Relaxed structures: R-3m RbErO2(10-14) on R3m GeTe(11-20)

3 cells of RbErO2(10-14) on 3 of GeTe(11-20), with [20-2-1] along [1-102]; the film is strained by +1.5% and −1.6% in the plane and +0.3% along its normal. The learned potential PET-MAD placed the film on the substrate, for up to three pairs of terminations. DFT then relaxed up to 6 Å on each side of the interface, with the rest of the substrate held and the rest of the film rigid, and the same atoms of each slab alone.

The interface (24 Er, 33 Ge, 48 O, 24 Rb and 33 Te atoms), relaxed in r2SCAN+rVV10:
162
Lattice="4.6005 6.0019 0 -8.358 6.0019 0 0 0 56" pbc="T T F"
Te -0.215 2.761 6.681
Te -4.253 8.762 6.681
Te 0.066 8.762 6.681
Ge -4.338 6.07 6.95
Ge -0.019 6.07 6.95
Ge 4.301 6.07 6.95
Ge -2.24 2.937 8.561
Ge 2.08 2.937 8.561
Ge -1.959 8.939 8.561
Te -6.555 5.783 8.755
Te -2.236 5.783 8.755
Te 2.084 5.783 8.755
Te -0.178 2.795 10.948
Te -4.216 8.796 10.948
Te 0.103 8.796 10.948
Ge -0.087 0.078 11.027
Ge -4.125 6.08 11.027
Ge 0.194 6.08 11.027
Ge -2.038 2.988 13.011
Ge 2.281 2.988 13.011
Te -6.506 5.795 13.011
Te -2.186 5.795 13.011
Te 2.133 5.795 13.011
Ge -1.757 8.99 13.011
Te -0.167 2.794 15.1
Ge -4.057 5.989 15.1
Ge 0.262 5.989 15.1
Ge 4.582 5.989 15.1
Te -4.206 8.796 15.1
Te 0.114 8.796 15.1
Ge -2.038 2.988 17.188
Ge 2.281 2.988 17.188
Te -6.506 5.795 17.188
Te -2.186 5.795 17.188
Te 2.133 5.795 17.188
Ge -1.757 8.99 17.188
Te -0.167 2.794 19.276
Ge -4.057 5.989 19.276
Ge 0.262 5.989 19.276
Ge 4.582 5.989 19.276
Te -4.206 8.796 19.276
Te 0.114 8.796 19.276
Ge -2.038 2.988 21.364
Ge 2.281 2.988 21.364
Te -6.506 5.795 21.364
Te -2.186 5.795 21.364
Te 2.133 5.795 21.364
Ge -1.757 8.99 21.364
Ge -8.313 6.026 23.44
Ge -4.122 6.004 23.413
Ge 0.177 6.059 23.382
Te -4.197 8.794 23.421
Te 0.092 8.81 23.448
Te -0.166 2.787 23.46
Te 2.143 5.798 25.395
Te -2.233 5.84 25.457
Ge 2.241 2.945 25.589
Ge -2.077 2.974 25.581
Ge -1.818 8.892 25.729
Te -6.572 5.795 25.778
Ge -4.274 6.094 27.23
Te -0.155 3.062 27.57
Te -4.191 8.829 27.582
Ge 1.053 6.029 27.795
Te 0.01 8.491 27.768
Ge 3.753 6.411 28.454
O 3.92 6.291 30.242
Rb -6.035 7.159 30.276
Rb -3.205 5.135 30.376
Rb -0.53 3.213 30.914
O -1.67 10.318 30.87
O 1.217 8.284 30.99
Er -3.807 10.004 31.003
Er 1.622 6.161 31.076
Er -0.989 8.233 31.06
O 2.276 3.992 31.249
O -0.52 5.974 31.243
O -3.296 7.928 31.228
O 1.712 6.09 33.222
O -1.109 8.088 33.24
O -3.882 10.088 33.166
Rb 0.012 0.921 33.391
Rb -5.587 4.948 33.408
Rb -2.866 2.94 33.523
Er 2.212 3.871 33.472
Er -0.606 5.892 33.504
Er -3.375 7.854 33.473
O -0.046 3.709 33.743
O -2.82 5.711 33.759
O -5.626 7.713 33.754
O 2.196 3.852 35.756
O -0.59 5.853 35.756
O -3.376 7.854 35.756
Er -0.093 3.671 36.018
Er -2.879 5.672 36.018
Rb 2.205 6.674 36.018
Er -5.665 7.672 36.018
Rb -0.581 8.674 36.018
Rb -3.367 10.675 36.018
O 0.401 1.488 36.279
O -2.385 3.489 36.279
O -5.171 5.489 36.279
O -0.136 3.627 38.294
O -2.922 5.628 38.294
O -5.708 7.629 38.294
Er 0.361 1.445 38.555
Er -2.425 3.446 38.555
Rb 2.659 4.448 38.556
Er -5.211 5.447 38.555
Rb -0.127 6.449 38.556
Rb -2.913 8.449 38.556
O 2.67 7.265 38.817
O -0.116 9.266 38.817
O -2.902 11.266 38.817
O 0.318 1.402 40.831
O -2.468 3.403 40.831
O -5.254 5.403 40.831
Rb 0.327 4.223 41.093
Rb -2.459 6.224 41.093
Er 2.629 7.222 41.093
Rb -5.245 8.225 41.093
Er -0.157 9.223 41.093
Er -2.943 11.224 41.093
O 3.123 5.039 41.354
O 0.338 7.04 41.354
O -2.448 9.041 41.354
O 2.586 7.179 43.369
O -0.2 9.18 43.369
O -2.986 11.18 43.369
Rb 0.781 1.998 43.631
Rb -2.006 3.998 43.631
Er 3.083 4.997 43.631
Rb -4.791 5.999 43.631
Er 0.297 6.997 43.631
Er -2.489 8.998 43.631
O 0.791 4.814 43.892
O -1.995 6.815 43.892
O -4.781 8.816 43.892
O 3.038 4.963 45.942
O 0.252 6.963 45.942
O -2.534 8.964 45.942
Rb -1.588 1.707 46.241
Rb -4.374 3.708 46.241
Er 0.79 4.792 46.234
Rb -7.16 5.709 46.241
Er -1.996 6.793 46.234
Er -4.782 8.793 46.234
O 1.272 2.546 46.449
O -1.514 4.546 46.449
O -4.3 6.547 46.449
O 0.702 4.68 48.519
O -2.084 6.681 48.519
O -4.87 8.681 48.519
Er 1.168 2.417 48.63
Er -1.618 4.417 48.63
Er -4.404 6.418 48.63
O -1.039 2.287 48.903
O -3.825 4.287 48.903
O -6.611 6.288 48.903
Rb 3.492 5.457 49.219
Rb 0.707 7.457 49.219
Rb -2.079 9.458 49.219

The strained slab of R-3m RbErO2(10-14) alone (24 Er, 48 O and 24 Rb atoms), relaxed in r2SCAN+rVV10:
96
Lattice="4.6005 6.0019 0 -8.358 6.0019 0 0 0 32" pbc="T T F"
Rb -0.535 3.184 6.768
Rb -3.323 5.184 6.76
Rb -6.108 7.185 6.764
O 3.949 6.32 7.028
O 1.162 8.321 7.027
O -1.623 10.321 7.026
Er 1.757 6.213 7.303
Er -1.029 8.213 7.303
Er -3.815 10.214 7.303
O 2.244 3.975 7.395
O -0.542 5.975 7.395
O -3.328 7.976 7.395
O 1.658 6.086 9.433
O -1.128 8.086 9.433
O -3.914 10.087 9.433
Rb -0.069 0.938 9.654
Rb -2.854 2.94 9.652
Er 2.155 3.86 9.653
Rb -5.64 4.94 9.652
Er -0.632 5.86 9.653
Er -3.418 7.861 9.653
O -0.084 3.704 9.915
O -2.87 5.704 9.915
O -5.656 7.705 9.915
O 2.155 3.841 11.934
O -0.631 5.842 11.934
O -3.417 7.842 11.934
Er -0.134 3.659 12.196
Er -2.92 5.66 12.196
Rb 2.164 6.662 12.196
Er -5.706 7.661 12.196
Rb -0.622 8.663 12.196
Rb -3.409 10.664 12.196
O 0.36 1.477 12.457
O -2.426 3.477 12.457
O -5.212 5.478 12.457
O -0.177 3.616 14.472
O -2.963 5.617 14.472
O -5.75 7.617 14.472
Er 0.32 1.434 14.734
Er -2.466 3.435 14.734
Rb 2.617 4.437 14.734
Er -5.252 5.435 14.734
Rb -0.169 6.437 14.734
Rb -2.955 8.438 14.734
O 2.628 7.253 14.995
O -0.158 9.254 14.995
O -2.944 11.255 14.995
O 0.276 1.391 17.01
O -2.51 3.391 17.01
O -5.296 5.392 17.01
Rb 0.285 4.212 17.272
Rb -2.501 6.212 17.272
Er 2.588 7.211 17.271
Rb -5.287 8.213 17.272
Er -0.198 9.212 17.271
Er -2.984 11.212 17.271
O 3.082 5.028 17.533
O 0.296 7.029 17.533
O -2.49 9.029 17.533
O 2.545 7.168 19.548
O -0.241 9.168 19.548
O -3.027 11.169 19.548
Rb 0.739 1.986 19.81
Rb -2.047 3.987 19.81
Er 3.042 4.985 19.809
Rb -4.833 5.987 19.81
Er 0.256 6.986 19.809
Er -2.53 8.987 19.809
O 0.75 4.803 20.07
O -2.036 6.804 20.07
O -4.822 8.804 20.07
O 2.997 4.951 22.12
O 0.211 6.952 22.12
O -2.575 8.953 22.12
Rb -1.63 1.696 22.419
Rb -4.416 3.697 22.419
Er 0.749 4.781 22.412
Rb -7.202 5.697 22.419
Er -2.037 6.782 22.412
Er -4.823 8.782 22.412
O 1.231 2.534 22.627
O -1.555 4.535 22.627
O -4.341 6.536 22.627
O 0.661 4.669 24.697
O -2.125 6.669 24.697
O -4.911 8.67 24.697
Er 1.127 2.405 24.808
Er -1.659 4.406 24.808
Er -4.445 6.407 24.808
O -1.08 2.276 25.082
O -3.866 4.276 25.082
O -6.652 6.277 25.082
Rb 3.451 5.445 25.397
Rb 0.665 7.446 25.397
Rb -2.121 9.447 25.397
